Relaxed surfaces of CaP3 (C2/m)

Miller indices refer to the conventional cell with roughly a = 8.7 Å, b = 7.1 Å, c = 5.5 Å, beta = 112.8°. A slab's termination, or an adsorbate's site, needn't be the most stable one. Unless it was free, the lattice is the bulk crystal's, which may come from another functional.

A (22-1) slab (8 Ca and 24 P atoms), relaxed in r2SCAN+rVV10:
32
Lattice="5.6224 0 0 -2.3141 10.6342 0 0 0 24.1311" pbc="T T F"
P 2.242 4.171 7.608
P 4.33 4.241 7.862
P -0.647 6.273 7.942
P 3.562 0.911 7.963
Ca 2.871 8.805 8.043
P 0.144 9.68 8.136
Ca 0.761 1.708 8.23
P 1.501 6.103 8.44
P 0.334 8.975 10.241
Ca 3.461 2.631 10.481
P 1.686 5.588 10.604
P 5.534 0.301 10.731
P 0.686 3.617 10.654
P 2.449 8.85 10.832
Ca -1.092 6.44 10.874
P 1.992 0.145 11.371
P 0.958 3.02 12.76
P 3.809 4.949 13.299
Ca 1.727 7.359 13.257
P 3.039 2.864 13.4
P -1.05 8.211 13.528
P -0.051 10.182 13.477
Ca 5.111 0.534 13.65
P 0.302 4.824 13.89
P -0.865 7.696 15.691
Ca 2.189 1.457 15.901
P 0.491 4.119 15.995
Ca 3.387 4.994 16.088
P 5.01 2.254 16.168
P 1.282 7.526 16.189
P 1.928 9.559 16.269
P -1.606 9.628 16.523

A (001) slab (6 Ca and 18 P atoms), relaxed in r2SCAN+rVV10:
24
Lattice="5.6224 0 0 -1.0104 5.5309 0 0 0 28.9696" pbc="T T F"
Ca 1.126 3.75 7.977
P 1.567 1.013 8.301
P 3.647 1.647 8.266
P 3.897 3.808 8.301
P 4.326 1.081 10.316
P 0.8 1.73 10.287
P 3.054 4.433 10.287
Ca 0.169 4.547 11.261
Ca 2.8 2.354 12.603
P 5.272 0.292 13.461
P -0.063 2.453 13.508
P 2.187 5.152 13.508
P 2.441 0.365 15.462
P 4.692 3.064 15.462
P -0.643 5.225 15.509
Ca 1.828 3.164 16.367
Ca 4.459 0.97 17.709
P 1.574 1.084 18.683
P 3.828 3.787 18.683
P 0.302 4.436 18.654
P 0.731 1.71 20.668
P 0.981 3.87 20.703
P 3.062 4.505 20.668
Ca 3.502 1.768 20.993

A (111) slab (8 Ca and 24 P atoms), relaxed in r2SCAN+rVV10:
32
Lattice="5.6224 0 0 2.9497 8.6147 0 0 0 26.9243" pbc="T T F"
P 5.567 2.52 7.538
P 2.057 2.942 7.809
P 5.553 8.128 7.802
Ca 8.313 7.966 8.578
Ca 5.291 5.182 8.652
P 2.741 1.246 9.11
P 2.422 4.684 9.141
P 4.815 1.965 9.541
P 4.517 6.965 10.85
P 1.425 4.149 11.06
P 6.627 7.519 11.162
Ca 1.18 1.087 11.726
Ca 4.151 3.655 11.88
P 3.932 0.606 12.521
P 7.301 5.83 12.462
P 3.767 6.361 12.852
P 6.109 2.788 14.072
P 5.944 8.543 14.403
P 2.575 3.319 14.462
Ca 5.725 5.494 15.045
Ca 3.074 8.062 15.198
P 3.248 1.629 15.762
P 2.828 5 15.864
P 5.359 2.184 16.074
P 5.061 7.184 17.383
P 1.831 4.465 17.783
P 7.134 7.903 17.814
Ca 1.563 1.182 18.347
Ca 4.584 3.967 18.273
P 4.323 1.021 19.122
P 2.197 6.207 19.115
P 4.309 6.629 19.387

A (100) slab (6 Ca and 18 P atoms), relaxed in r2SCAN+rVV10:
24
Lattice="5.5726 0 0 0 7.2015 0 0 0 26.9117" pbc="T T F"
P 0.24 0 7.565
P 5.505 1.86 8.591
P 5.505 5.342 8.591
Ca 2.384 3.601 8.831
Ca 1.466 0 10.242
P 4.09 1.743 10.301
P 4.09 5.459 10.301
P 4.459 3.601 11.411
P 1.154 3.601 11.476
P 1.536 1.757 12.592
P 1.536 5.445 12.592
Ca 4.108 0 12.768
Ca 3.141 3.601 14.143
P 0.141 1.844 14.319
P 0.141 5.357 14.319
P 0.524 0 15.435
P 2.791 0 15.501
P 3.16 1.858 16.611
P 3.16 5.344 16.611
Ca 0.211 3.601 16.67
Ca 4.866 0 18.08
P 1.745 1.741 18.321
P 1.745 5.46 18.321
P 1.438 3.601 19.347

A (22-1) slab (8 Ca and 24 P atoms), relaxed in r2SCAN+rVV10:
32
Lattice="5.6224 0 0 -2.3141 10.6342 0 0 0 25.9211" pbc="T T F"
P 2.776 3.985 7.214
Ca -0.045 5.419 7.835
P 2.81 6.111 7.793
P 4.32 2.686 7.988
P 2.972 5.779 9.949
P 0.132 7.748 9.99
Ca -1.825 10.185 10.129
P 4.554 2.43 10.179
P 3.396 0.512 10.255
Ca 1.794 3.178 10.492
P -0.566 5.74 10.626
P 2.192 7.678 10.791
P 1.317 10.482 12.335
P 2.359 7.137 12.924
Ca -0.405 7.972 12.873
P 0.91 1.757 12.963
Ca 4.724 4.097 13.048
P 1.96 4.932 12.997
P -2.214 10.312 12.958
P 3.001 1.587 13.586
P 2.127 4.391 15.13
P -0.738 6.329 15.295
Ca 2.525 8.891 15.429
P 3.236 0.923 15.666
P -0.235 9.639 15.742
Ca 0.521 1.884 15.792
P 4.187 4.321 15.931
P 1.347 6.29 15.972
P -0.001 9.383 17.933
P 1.508 5.958 18.128
Ca -1.258 6.65 18.086
P 1.542 8.084 18.707

A (22-1) slab (12 Ca and 36 P atoms), relaxed in r2SCAN+rVV10:
48
Lattice="5.6224 0 0 -2.3141 10.6342 0 0 0 31.2626" pbc="T T F"
P 2.628 3.919 7.345
Ca -0.072 5.352 7.776
P 2.797 6.088 7.784
P 4.294 2.681 8.014
P 3.019 5.822 9.941
P 0.196 7.8 10.048
P 4.554 2.445 10.205
Ca -1.75 10.217 10.205
P 3.46 0.501 10.301
Ca 1.797 3.223 10.364
P -0.508 5.771 10.587
P 2.265 7.718 10.807
P 1.349 10.484 12.385
P 0.928 1.773 12.893
P 2.479 7.135 12.935
Ca -0.273 7.946 12.932
Ca 4.654 4.114 12.959
P 1.873 4.996 13
P -2.175 10.335 13.031
P 3.01 1.641 13.544
P 2.029 4.41 15.097
P -0.784 6.338 15.43
Ca 2.762 8.777 15.484
P 3.299 0.995 15.614
P 0.009 9.639 15.649
Ca 0.546 1.857 15.778
P 4.093 4.296 15.833
P 1.279 6.224 16.165
P 0.299 8.993 17.718
P 5.484 0.3 18.232
Ca 3.581 2.688 18.331
P 0.83 3.499 18.327
P 1.435 5.638 18.263
Ca -1.346 6.52 18.303
P 2.38 8.861 18.369
P 1.959 0.15 18.877
P 1.044 2.916 20.456
P 3.817 4.864 20.675
Ca 1.511 7.411 20.899
P -0.152 10.133 20.962
Ca 5.059 0.417 21.057
P -1.246 8.189 21.058
P 3.112 2.834 21.214
P 0.289 4.812 21.322
P -0.985 7.953 23.248
P 0.511 4.546 23.479
Ca 3.38 5.282 23.487
P 0.68 6.715 23.917

A (011) slab (10 Ca and 30 P atoms), relaxed in r2SCAN+rVV10:
40
Lattice="8.6363 0 0 -2.1644 8.8448 0 0 0 25.024" pbc="T T F"
P -0.538 7.019 7.573
P 3.343 7.428 7.837
P 4.143 0.295 8.175
Ca 1.562 5.234 8.225
P 6.889 5.375 8.396
Ca 0.726 0.897 8.86
P 4.869 8.07 9.214
P 0.579 7.862 9.291
P -0.572 3.8 9.428
P 3.789 3.868 9.57
Ca 5.797 1.914 10.097
P 6.042 6.457 10.162
P 2.617 2.354 10.616
Ca 2.808 7.069 10.952
P 0.491 4.943 11.08
P 4.814 4.976 11.206
P 8.138 0.996 11.682
P 3.751 0.885 11.799
Ca -0.624 7.747 12.058
P 1.667 3.524 12.261
P 4.794 8.352 12.762
Ca 7.085 4.129 12.966
P 4.875 2.146 13.225
P 0.488 2.035 13.342
P 1.647 6.899 13.818
P 5.97 6.933 13.944
Ca 3.653 4.806 14.072
P 6.009 0.677 14.408
Ca 2.829 1.117 14.927
P 0.419 5.419 14.862
P 2.672 8.007 15.454
P -1.603 8.075 15.596
P 5.883 4.014 15.733
P 1.592 3.805 15.81
Ca 7.9 2.134 16.164
P -0.428 6.5 16.628
P 4.483 2.736 16.849
Ca 4.899 6.642 16.799
P 3.118 4.448 17.187
P 6.999 4.857 17.451

A (311) slab (12 Ca and 36 P atoms), relaxed in r2SCAN+rVV10:
48
Lattice="9.1058 0 0 1.589 8.8787 0 0 0 27.6267" pbc="T T F"
P 7.65 0.313 7.342
P 5.902 1.335 7.878
Ca 2.902 0.494 8.671
P 2.334 3.25 8.694
P 1.537 8.38 8.727
Ca 8.61 2.319 9.341
P 5.487 4.771 9.336
P 4.335 6.567 9.801
P 5.364 1.41 10.001
P 4.003 3.198 10.096
Ca 1.388 5.388 10.488
P 7.261 4.578 10.64
P 9.808 8.296 10.784
Ca 6.732 7.342 11.249
P 2.165 0.864 11.485
P 0.943 2.654 11.834
P 3.675 6.372 11.927
P 2.389 8.114 12.198
Ca 6.856 1.513 12.553
P 6.415 4.385 12.728
P 3.887 0.645 12.815
Ca 3.431 3.504 13.063
P 9.492 5.756 13.454
P 8.27 7.559 13.729
P 9.279 2.376 13.897
P 8.057 4.179 14.173
Ca 5.012 6.431 14.563
P 2.968 0.411 14.812
P 2.028 5.55 14.898
Ca 1.588 8.422 15.074
P 6.054 1.821 15.428
P 4.769 3.562 15.699
P 7.5 7.281 15.793
P 4.689 0.192 16.142
Ca 1.711 2.593 16.378
P 7.741 1.639 16.843
P 1.182 5.357 16.987
Ca 7.055 4.547 17.139
P 4.44 6.737 17.531
P 3.079 8.525 17.626
P 4.108 3.368 17.825
P 2.957 5.164 18.291
Ca 8.939 7.616 18.286
P 6.906 1.555 18.899
P 6.11 6.684 18.932
Ca 3.952 0.561 18.956
P 2.541 8.6 19.749
P 8.31 0.743 20.285

A (421) slab (14 Ca and 42 P atoms), relaxed in r2SCAN+rVV10:
56
Lattice="9.0198 0 0 2.9367 11.7928 0 0 0 24.5933" pbc="T T F"
P 2.209 7.751 7.488
P 3.597 9.449 7.525
P 5.763 3.058 7.805
P 1.063 3.683 7.786
Ca 3.519 5.028 7.884
P 6.879 10.306 7.951
Ca 2.656 1.203 8.089
P 5.577 8.727 8.211
P 7.966 6.222 8.786
P 3.201 11.001 9.024
Ca 9.614 9.548 9.055
P 5.412 1.365 9.227
P 6.239 4.801 9.2
Ca 8.194 2.017 9.298
P 9.789 5.069 9.449
P 2.179 6.842 9.547
P 7.725 7.695 10.426
P 3.351 3.582 10.69
Ca 4.97 6.954 10.737
P 1.883 1.93 10.754
Ca 6.391 10.779 10.842
P 3.676 9.814 10.874
P 6.747 3.856 11.114
P 5.163 2.378 11.156
P 9.217 10.783 11.876
P 7.841 0.555 11.98
Ca 9.579 3.934 12.315
P 3.234 5.072 12.276
P 8.142 6.626 12.318
Ca 10.816 7.764 12.279
P 3.534 11.143 12.613
P 2.159 0.915 12.717
P 6.213 9.32 13.437
P 4.629 7.842 13.479
P 7.699 1.884 13.72
Ca 4.985 0.919 13.751
P 9.493 9.768 13.839
Ca 6.406 4.744 13.856
P 8.024 8.116 13.903
P 3.651 4.003 14.167
P 9.197 4.856 15.046
P 10.607 6.629 15.144
Ca 3.181 9.681 15.295
P 5.137 6.897 15.394
P 5.964 10.333 15.366
Ca 1.762 2.15 15.539
P 8.174 0.697 15.569
P 3.409 5.476 15.807
P 5.799 2.971 16.382
Ca 8.719 10.495 16.504
P 4.497 1.392 16.642
Ca 7.857 6.67 16.709
P 10.313 8.015 16.808
P 5.612 8.64 16.788
P 7.778 2.249 17.069
P 9.167 3.947 17.105

A (110) slab (12 Ca and 36 P atoms), relaxed in r2SCAN+rVV10 with the first 22 atoms held:
48
Lattice="6.6312 0 0 -0.0841 9.0194 0 0 0 31.0393" pbc="T T F"
Ca 1.645 3.899 12.53
Ca 4.918 8.409 12.53
P 4 2.09 12.85
P 0.642 6.6 12.85
P 5.905 2.42 13.946
P 2.547 6.929 13.946
Ca 1.629 0.611 14.266
Ca 4.902 5.12 14.266
P 2.094 3.473 15.452
P 5.368 7.983 15.452
P 4.03 0.5 16.083
P 5.323 2.339 16.053
P 0.672 5.009 16.083
P 1.965 6.848 16.053
P 3.9 3.875 16.684
P 0.542 8.385 16.684
Ca 1.092 2.228 17.87
Ca 4.366 6.738 17.87
P 3.447 0.419 18.19
P 0.089 4.929 18.19
P 5.352 0.748 19.286
P 1.995 5.258 19.286
P 3.431 4.796 8.115
P 5.578 4.422 8.451
P 2.786 8.778 8.529
Ca 1.897 2.357 9.02
Ca 5.122 7.203 8.965
P 6.03 0.783 10.077
P 2.669 5.14 10.183
P 5.755 4.11 10.606
P 2.497 8.603 10.637
P 4.534 2.245 10.731
P 1.172 6.794 10.697
P 4.414 5.623 11.425
P 1.114 1.057 11.458
Ca 4.326 3.395 19.612
Ca 1.006 7.928 19.623
P 1.644 1.837 20.656
P 4.866 6.337 20.685
P 4.768 0.533 21.421
P 1.462 5.133 21.435
P 0.185 3.284 21.508
P 3.431 7.743 21.564
P 3.348 2.084 22.079
P -0.034 6.632 22.053
Ca 0.794 0.453 22.899
Ca 4.284 4.762 22.932
P 6.459 3.014 23.603

A (221) slab (10 Ca and 30 P atoms), relaxed in r2SCAN+rVV10:
40
Lattice="5.6224 0 0 1.2875 13.2067 0 0 0 25.4321" pbc="T T F"
P 3.92 6.846 7.493
Ca 3.517 3.875 7.925
P 6.009 7.387 7.873
P 4.441 0.989 8.041
P 1.112 5.498 8.763
P 4.152 12.929 9.033
Ca 3.505 9.053 9.192
P 3.088 6.134 9.459
P 6.254 8.922 9.478
P 5.262 2.22 9.771
Ca 6.667 12.07 9.913
P 1.91 2.66 10.169
P 2.616 0.702 10.955
Ca 5.084 4.79 11.149
P 5.462 7.853 11.314
P 4.669 1.174 11.591
P 2.166 4.039 11.833
P 2.854 10.524 11.777
Ca 2.536 7.217 12.082
P 4.903 11.06 12.331
P 5.608 9.101 13.101
Ca 2.353 12.945 13.35
P 1.436 2.915 13.599
P 2.035 9.637 13.655
P 4.555 5.78 13.841
P 5.049 12.308 14.118
Ca 4.14 2.164 14.283
P 0.986 6.253 14.478
P 1.691 4.295 15.263
Ca 3.844 8.091 15.519
P 3.962 4.734 15.661
P 0.513 0.82 15.973
P 4.257 11.24 15.954
Ca 1.384 11.108 16.24
P 0.737 7.232 16.399
P 2.49 1.457 16.669
P 4.783 5.965 17.391
Ca 5.707 3.08 17.507
P 4.503 12.774 17.559
P 5.304 0.109 17.939

A (021) slab (8 Ca and 24 P atoms), relaxed in r2SCAN+rVV10:
32
Lattice="6.6312 0 0 -2.805 8.168 0 0 0 25.6337" pbc="T T F"
P 4.978 3.917 7.779
P 1.172 2.123 7.851
P -0.411 5.757 8.008
Ca 5.04 0.152 8.176
Ca 2.197 4.577 8.993
P -2.116 6.712 8.96
P -0.575 2.563 9.105
P 2.595 1.346 9.3
P -1.497 8.151 10.484
Ca -1.155 4.808 10.833
P 1.713 6.901 10.768
P 3.187 2.743 10.919
Ca 5.572 1.257 11.85
P 1.256 3.311 11.849
P -0.102 7.306 11.945
P 3.152 6.116 12.216
P 1.863 4.738 13.418
P 5.118 3.548 13.689
Ca 2.249 1.429 13.784
P 3.759 7.543 13.785
P 1.829 8.111 14.715
Ca -0.46 6.045 14.801
P 3.303 3.953 14.865
P -0.118 2.703 15.15
P 5.225 1.34 16.334
P 1.765 0.122 16.529
Ca 2.818 6.277 16.64
P 0.5 4.141 16.674
Ca 2.781 2.533 17.458
P -1.204 5.097 17.626
P 0.017 0.563 17.783
P 0.037 6.937 17.855

A (010) slab (6 Ca and 18 P atoms), relaxed in r2SCAN+rVV10:
24
Lattice="5.5726 0 0 -2.2183 7.9583 0 0 0 25.9138" pbc="T T F"
P 1.337 1.42 7.732
P 0.217 3.004 8.557
P -1.282 7.893 9.301
P 2.111 7.782 9.356
Ca 3.138 2.574 9.528
Ca 0.349 5.555 9.495
P 0.157 2.711 10.946
P 3.249 5.105 11.103
P 1.474 0.978 11.172
P 1.923 6.881 11.329
Ca 4.218 1.239 12.957
P 0.69 3.863 12.957
P 2.905 3.936 12.957
Ca -0.701 6.607 12.957
P 1.923 6.881 14.585
P 1.474 0.978 14.741
P 3.249 5.105 14.811
P 0.157 2.711 14.968
Ca 3.138 2.574 16.386
Ca 0.349 5.555 16.419
P 2.111 7.782 16.558
P -1.282 7.893 16.613
P 0.217 3.004 17.357
P 1.337 1.42 18.182

A (130) slab (10 Ca and 30 P atoms), relaxed in r2SCAN+rVV10 with the first 16 atoms held:
40
Lattice="5.5726 0 0 -0.5412 12.4686 0 0 0 26.4319" pbc="T T F"
P 1.532 0.567 11.438
Ca 4.805 6.38 11.359
P 0.146 2.202 12.027
Ca 1.903 8.858 12.106
P 3.209 4.35 12.675
P 3.908 11.407 12.875
P 0.583 11.451 12.888
P 1.823 6.039 13.089
Ca 3.128 1.531 13.657
P 4.886 8.186 13.736
P 3.5 9.822 14.325
Ca 0.226 4.009 14.405
P 0.99 11.97 14.973
P 2.23 6.557 15.173
P 4.478 6.601 15.187
P 0.146 1.189 15.387
Ca 0.439 5.883 8.024
P 2.474 8.241 8.102
P 4.65 8.536 8.337
P 0.315 2.731 8.626
Ca 1.029 10.597 8.786
P 1.441 0.927 8.897
P 3.204 5.299 9.113
P 2.076 7.038 9.893
Ca 4.096 1.092 9.964
P 4.962 9.091 10.444
P 0.65 3.734 10.559
P 2.861 3.748 10.617
P 3.547 10.771 10.773
Ca 1.036 9.131 15.765
P 3.081 3.238 15.884
P 1.891 4.946 16.66
Ca 3.396 11.783 16.656
P 5.091 7.281 17.253
P 0.625 1.642 17.512
P 2.84 1.903 17.603
P 4.247 9.255 17.752
Ca 4.658 4.347 17.875
P 0.354 10.605 18.054
P -0.53 12.419 18.838

A (110) slab (6 Ca and 18 P atoms), relaxed in r2SCAN+rVV10 with the first 10 atoms held:
24
Lattice="5.5726 0 0 1.6771 5.3664 0 0 0 30.7194" pbc="T T F"
Ca 3.128 4.407 12.53
P 1.532 2.009 12.85
P 5.718 3.357 13.946
Ca 4.122 0.959 14.266
P 3.209 5.021 15.452
P 6.126 2.934 16.053
P 2.801 2.967 16.083
P 5.718 0.88 16.684
Ca 4.805 4.941 17.87
P 3.209 2.543 18.19
P 6.439 4.811 8.144
P 4.675 1.689 8.269
Ca 2.034 0.355 8.763
P 1.414 4.455 10.22
P 4.401 2.187 10.418
P 1.044 2.325 10.739
P 3.899 0.313 11.395
P 1.86 3.901 19.353
Ca 5.865 1.538 19.563
P 3.169 0.115 20.662
P 2.348 3.484 21.472
P 4.562 3.539 21.648
P 2.001 1.387 22.095
Ca 4.831 0.533 22.744

A (10-1) slab (8 Ca and 24 P atoms), relaxed in r2SCAN+rVV10:
32
Lattice="7.2015 0 0 0 8.2616 0 0 0 23.941" pbc="T T F"
P 1.785 2.269 7.448
P 5.416 2.269 7.448
P 0 5.284 7.574
Ca 3.601 6.519 7.911
P 3.601 1.314 8.158
P 1.816 4.294 8.332
P 5.386 4.294 8.332
Ca 0 0.095 8.46
P 1.851 7.075 10.235
P 5.35 7.075 10.235
Ca 0 3.203 10.254
P 3.601 1.782 10.357
Ca 3.601 4.712 10.935
P 0 6.088 10.889
P 1.747 0.86 11.075
P 5.455 0.86 11.075
P 1.747 3.629 12.866
P 5.455 3.629 12.866
Ca 3.601 8.038 13.006
P 0 6.663 13.052
P 3.601 2.707 13.584
Ca 0 1.286 13.687
P 1.851 5.676 13.706
P 5.35 5.676 13.706
Ca 0 4.394 15.481
P 1.816 0.195 15.609
P 5.386 0.195 15.609
P 3.601 3.174 15.783
Ca 3.601 6.231 16.03
P 0 7.466 16.367
P 1.785 2.219 16.493
P 5.416 2.219 16.493

A (21-1) slab (12 Ca and 36 P atoms), relaxed in r2SCAN+rVV10:
48
Lattice="9.1058 0 0 4.3379 10.0647 0 0 0 25.7049" pbc="T T F"
Ca 8.072 5.836 7.876
P 5.329 6.336 8.194
P 12.937 9.552 8.171
P 9.135 2.964 8.404
P 7.657 1.374 8.469
P 11.501 8.072 8.675
P 5.934 4.348 8.757
Ca 4.782 1.779 9.271
Ca 3.138 5.386 9.657
P 1.631 2.855 9.925
P 10.018 9.121 9.936
P 8.278 7.787 10.014
P 2.261 0.767 10.256
P 7.327 4.387 10.519
P 9.097 5.747 10.462
Ca 5.297 8.167 10.562
Ca 8.362 1.765 11.284
P 11.148 9.281 11.843
P 6.015 5.514 11.91
P 5.219 2.126 12.05
P 11.911 7.209 11.984
P 3.482 0.807 12.107
P 4.316 4.144 12.159
Ca 8.644 8.08 12.846
Ca 10.495 4.683 12.859
P 5.717 8.619 13.546
P 2.214 1.891 13.598
P 0.477 0.572 13.655
P 7.228 5.553 13.721
P 4.018 7.248 13.795
P 7.991 3.482 13.862
Ca 6.439 0.933 14.42
Ca 4.736 4.595 15.143
P 10.042 7.016 15.243
P 11.812 8.375 15.186
P 3.435 1.931 15.449
P 10.861 4.976 15.691
P 9.121 3.642 15.769
P 8.403 9.907 15.779
Ca 6.896 7.377 16.048
Ca 0.914 0.919 16.434
P 4.099 8.414 16.947
P 7.638 4.691 17.03
P 7.144 1.324 17.236
P 10.004 9.799 17.301
P 6.202 3.211 17.534
P 4.704 6.427 17.51
Ca 11.067 6.927 17.829
